Relaxed structures: Fm-3m Co(111) on Cmcm NbB(001)

8 cells of Co(111) on 3 of NbB(001), with [3-2-1] along [310]; the film is strained by +1.7% and −0.3% in the plane and −0.8% along its normal. The learned potential PET-MAD placed the film on the substrate, for up to three pairs of terminations. DFT then relaxed up to 6 Å on each side of the interface, with the rest of the substrate held and the rest of the film rigid, and the same atoms of each slab alone.

The interface (B24Co48Nb24), relaxed in r2SCAN+rVV10:
96
Lattice="4.9383 4.3624 0 -4.9383 4.3624 0 0 0 36" pbc="T T F"
Nb 0.001 1.194 6.509
Nb -1.646 5.556 6.509
Nb 1.647 5.556 6.509
B -3.291 3.954 6.591
B 0.001 3.954 6.591
B 3.293 3.954 6.591
Nb -1.646 3.082 8.015
Nb 1.647 3.082 8.015
Nb 0 7.444 8.015
B -3.293 4.902 8.087
B -0.001 4.902 8.087
B 3.292 4.902 8.087
Nb 0 1.273 9.637
Nb -1.646 5.636 9.637
Nb 1.646 5.636 9.637
B -3.293 3.857 9.655
B -0.001 3.857 9.655
B 3.292 3.857 9.655
Nb -1.646 3.094 11.229
Nb 1.646 3.094 11.229
B -3.292 4.875 11.229
B 0 4.875 11.229
B 3.292 4.875 11.229
Nb 0 7.457 11.229
Nb 0.007 1.292 12.815
B -3.287 3.882 12.81
B 0.007 3.882 12.802
B 3.301 3.882 12.809
Nb -1.64 5.654 12.805
Nb 1.654 5.654 12.804
Nb -1.634 3.144 14.389
Nb 1.662 3.142 14.387
B -3.276 4.93 14.397
B 0.015 4.916 14.374
B 3.303 4.928 14.394
Nb 0.015 7.517 14.405
Nb 0.018 1.324 16.022
B -3.256 3.924 15.989
B 0.022 3.923 15.951
B 3.296 3.924 15.981
Nb -1.604 5.709 15.967
Nb 1.65 5.709 15.963
Nb -1.604 3.134 17.506
Nb 1.661 3.121 17.505
B 0.041 4.922 17.508
B 3.2 4.946 17.544
B -3.145 4.957 17.543
Nb 0.021 7.599 17.567
Co -1.337 5.657 18.896
Co 1.476 5.663 18.874
Co -1.027 1.382 19.381
Co 1.241 1.382 19.433
Co 0.085 3.728 19.489
Co 2.752 3.664 19.631
Co -2.544 3.634 19.689
Co 0.119 7.606 19.934
Co 0.112 5.388 21.289
Co -2.334 5.332 21.442
Co 2.564 5.342 21.405
Co 0.111 0.89 21.537
Co -1.086 3.075 21.488
Co 1.327 3.084 21.471
Co -1.202 7.476 21.725
Co 1.416 7.465 21.757
Co 0.129 2.391 23.53
Co -1.102 4.573 23.465
Co 1.357 4.576 23.455
Co -2.299 2.362 23.589
Co 2.553 2.364 23.587
Co -3.574 4.592 23.565
Co 3.825 4.588 23.557
Co 0.117 6.715 23.593
Co -1.108 1.637 25.558
Co 1.361 1.637 25.558
Co -2.343 3.818 25.558
Co 0.126 3.818 25.558
Co 2.595 3.818 25.558
Co -1.109 5.999 25.558
Co 1.361 5.999 25.558
Co 0.126 8.18 25.558
Co 0.126 0.909 27.565
Co -1.109 3.091 27.565
Co 1.361 3.091 27.565
Co -2.343 5.272 27.565
Co 0.126 5.272 27.565
Co 2.595 5.272 27.565
Co -1.109 7.453 27.565
Co 1.361 7.453 27.565
Co -2.343 2.364 29.571
Co 0.126 2.364 29.571
Co 2.595 2.364 29.571
Co -3.578 4.545 29.571
Co -1.109 4.545 29.571
Co 1.361 4.545 29.571
Co 3.83 4.545 29.571
Co 0.126 6.726 29.571

The strained slab of Fm-3m Co(111) alone (Co48), relaxed in r2SCAN+rVV10:
48
Lattice="4.9383 4.3624 0 -4.9383 4.3624 0 0 0 23.04" pbc="T T F"
Co -1.074 1.856 6.553
Co 1.395 1.856 6.553
Co -2.309 4.037 6.553
Co 0.161 4.037 6.553
Co 2.63 4.037 6.553
Co -1.074 6.218 6.553
Co 1.395 6.218 6.553
Co 0.161 8.399 6.553
Co 0.161 1.119 8.484
Co -3.543 3.3 8.484
Co -1.074 3.3 8.484
Co 1.395 3.3 8.484
Co -2.308 5.481 8.484
Co 0.161 5.481 8.484
Co 2.63 5.481 8.484
Co -1.074 7.662 8.484
Co -2.308 2.569 10.518
Co 0.161 2.569 10.518
Co 2.63 2.569 10.518
Co -3.543 4.75 10.518
Co -1.074 4.75 10.518
Co 1.395 4.75 10.518
Co 3.864 4.75 10.518
Co 0.161 6.931 10.518
Co -1.074 1.836 12.523
Co 1.395 1.836 12.523
Co -2.308 4.017 12.523
Co 0.161 4.017 12.523
Co 2.63 4.017 12.523
Co -1.074 6.199 12.523
Co 1.395 6.199 12.523
Co 0.161 8.38 12.523
Co 0.161 1.109 14.53
Co -3.543 3.29 14.53
Co -1.074 3.29 14.53
Co 1.395 3.29 14.53
Co -2.308 5.471 14.53
Co 0.161 5.471 14.53
Co 2.63 5.471 14.53
Co -1.074 7.653 14.53
Co -2.308 2.563 16.536
Co 0.161 2.563 16.536
Co 2.63 2.563 16.536
Co -3.543 4.745 16.536
Co -1.074 4.745 16.536
Co 1.395 4.745 16.536
Co 3.864 4.745 16.536
Co 0.161 6.926 16.536
